Relaxed structures: Fm-3m Al(100) on R-3m CsICl2(12-32)

9 cells of Al(100) on 1 of CsICl2(12-32), with [011] along [2-201]; the film is strained by +2.4% and −2.6% in the plane and +0.4% along its normal. The learned potential PET-MAD placed the film on the substrate, for up to three pairs of terminations. DFT then relaxed up to 6 Å on each side of the interface, with the rest of the substrate held and the rest of the film rigid, and the same atoms of each slab alone.

The interface (54 Al, 20 Cl, 10 Cs and 10 I atoms), relaxed in r2SCAN+rVV10:
94
Lattice="8.2779 0 0 -2.4612 8.5779 0 0 0 44.8" pbc="T T F"
Cl 5.348 4.786 6.534
I 4.004 6.817 7.255
Cs -0.14 6.771 7.618
Cl 5.125 0.281 8.079
Cl 0.815 1.179 8.464
I -0.512 3.172 9.297
Cs 3.674 3.181 9.407
Cl 6.451 5.209 10.183
Cl 1.817 6.065 10.521
I 0.557 8.143 11.341
Cs 4.678 8.162 11.265
Cl 1.762 1.639 12.134
Cl 5.397 2.466 12.457
Cs 0 4.534 13.264
I 4.139 4.534 13.264
Cl 2.88 6.602 14.071
Cl -1.762 7.429 14.394
Cs 3.58 0.919 15.201
I 7.719 0.919 15.201
Cl 6.46 2.987 16.008
Cl 1.818 3.814 16.33
I 0.559 5.882 17.137
Cs 4.698 5.882 17.137
Cl -0.699 7.95 17.944
Cl 5.398 0.199 18.267
Cs 0 2.267 19.074
I 4.139 2.267 19.074
Cl 2.88 4.335 19.881
Cl 6.438 5.155 20.197
Cs 1.05 7.239 21.006
I 5.161 7.196 21.004
Cl 6.355 0.699 21.802
Cl 1.81 1.557 22
I 0.493 3.658 22.788
Cs 4.606 3.511 22.999
Cl -0.765 5.636 23.684
Cs 0.095 0.023 24.608
I 4.233 0.119 25.115
Cl 4.309 5.633 25.66
Cl 1.522 2.919 25.99
Al 1.611 8.523 27.838
Al 4.209 5.622 27.9
Al 1.392 2.701 28.165
Al 4.194 2.748 28.314
Al 6.884 2.744 28.284
Al -1.26 5.566 28.267
Al 1.456 5.745 28.292
Al -1.15 8.385 28.34
Al 4.378 8.488 28.32
Al 2.734 1.3 30.234
Al 2.816 4.205 30.196
Al 2.907 7.045 30.244
Al -0.03 1.312 30.294
Al 5.471 1.294 30.292
Al 0.067 4.166 30.254
Al 5.563 4.199 30.265
Al 0.159 7.043 30.334
Al 5.656 7.006 30.284
Al 1.398 2.736 32.27
Al 4.135 2.742 32.304
Al 6.889 2.753 32.302
Al -1.271 5.595 32.312
Al 1.488 5.597 32.319
Al 4.225 5.608 32.283
Al -1.186 8.458 32.325
Al 1.579 8.457 32.296
Al 4.341 8.457 32.321
Al -0.049 1.311 34.271
Al 2.711 1.311 34.271
Al 5.47 1.311 34.271
Al 0.051 4.17 34.271
Al 2.81 4.17 34.271
Al 5.569 4.17 34.271
Al 0.15 7.03 34.271
Al 2.91 7.03 34.271
Al 5.669 7.03 34.271
Al 1.378 2.74 36.288
Al 4.138 2.74 36.288
Al 6.897 2.74 36.288
Al -1.282 5.599 36.288
Al 1.478 5.599 36.288
Al 4.237 5.599 36.288
Al -1.182 8.458 36.288
Al 1.577 8.458 36.288
Al 4.336 8.458 36.288
Al -0.05 1.308 38.321
Al 2.709 1.308 38.321
Al 5.468 1.308 38.321
Al 0.049 4.167 38.321
Al 2.808 4.167 38.321
Al 5.567 4.167 38.321
Al 0.148 7.026 38.321
Al 2.908 7.026 38.321
Al 5.667 7.026 38.321

The slab of R-3m CsICl2(12-32) alone (20 Cl, 10 Cs and 10 I atoms), relaxed in r2SCAN+rVV10:
40
Lattice="8.2779 0 0 -2.4612 8.5779 0 0 0 33.6" pbc="T T F"
Cl 5.348 4.786 7.159
I 4.004 6.817 7.88
Cs -0.14 6.771 8.243
Cl 5.125 0.281 8.704
Cl 0.815 1.179 9.089
I -0.512 3.172 9.922
Cs 3.674 3.181 10.033
Cl 6.451 5.209 10.809
Cl 1.817 6.065 11.146
Cs 4.678 8.162 11.89
I 0.557 8.143 11.966
Cl 1.762 1.639 12.76
Cl 5.397 2.466 13.082
Cs 0 4.534 13.889
I 4.139 4.534 13.889
Cl 2.88 6.602 14.696
Cl -1.762 7.429 15.019
Cs 3.58 0.919 15.826
I 7.719 0.919 15.826
Cl 6.46 2.987 16.633
Cl 1.818 3.814 16.955
I 0.559 5.882 17.762
Cs 4.698 5.882 17.762
Cl -0.699 7.95 18.569
Cl 5.398 0.199 18.892
Cs 0 2.267 19.699
I 4.139 2.267 19.699
Cl 2.88 4.335 20.506
Cl 6.529 5.163 20.847
I 5.267 7.237 21.627
Cs 1.149 7.216 21.735
Cl 6.466 0.736 22.429
Cl 1.825 1.587 22.756
Cs 4.603 3.623 23.575
I 0.517 3.624 23.658
Cl -0.805 5.617 24.495
Cl 3.179 6.52 24.856
Cs 0.149 0.027 25.35
I 1.814 8.573 25.665
Cl 2.942 2.022 26.378

The strained slab of Fm-3m Al(100) alone (54 Al atoms), relaxed in r2SCAN+rVV10:
54
Lattice="8.2779 0 0 -2.4612 8.5779 0 0 0 24" pbc="T T F"
Al 1.288 2.752 7.054
Al 4.047 2.752 7.054
Al 6.806 2.752 7.054
Al -1.372 5.612 7.054
Al 1.387 5.612 7.054
Al 4.146 5.612 7.054
Al -1.273 8.471 7.054
Al 1.486 8.471 7.054
Al 4.246 8.471 7.054
Al -0.142 1.323 9.074
Al 2.618 1.323 9.074
Al 5.377 1.323 9.074
Al -0.042 4.182 9.074
Al 2.717 4.182 9.074
Al 5.476 4.182 9.074
Al 0.057 7.041 9.074
Al 2.816 7.041 9.074
Al 5.576 7.041 9.074
Al 1.288 2.752 11.065
Al 4.047 2.752 11.065
Al 6.806 2.752 11.065
Al -1.372 5.612 11.065
Al 1.387 5.612 11.065
Al 4.146 5.612 11.065
Al -1.273 8.471 11.065
Al 1.487 8.471 11.065
Al 4.246 8.471 11.065
Al -0.141 1.323 13.01
Al 2.618 1.323 13.01
Al 5.377 1.323 13.01
Al -0.042 4.182 13.01
Al 2.717 4.182 13.01
Al 5.477 4.182 13.01
Al 0.057 7.042 13.01
Al 2.817 7.042 13.01
Al 5.576 7.042 13.01
Al 1.285 2.751 15.026
Al 4.045 2.751 15.026
Al 6.804 2.751 15.026
Al -1.375 5.611 15.026
Al 1.385 5.611 15.026
Al 4.144 5.611 15.026
Al -1.275 8.47 15.026
Al 1.484 8.47 15.026
Al 4.243 8.47 15.026
Al -0.143 1.32 17.06
Al 2.616 1.32 17.06
Al 5.375 1.32 17.06
Al -0.044 4.179 17.06
Al 2.715 4.179 17.06
Al 5.474 4.179 17.06
Al 0.055 7.038 17.06
Al 2.815 7.038 17.06
Al 5.574 7.038 17.06
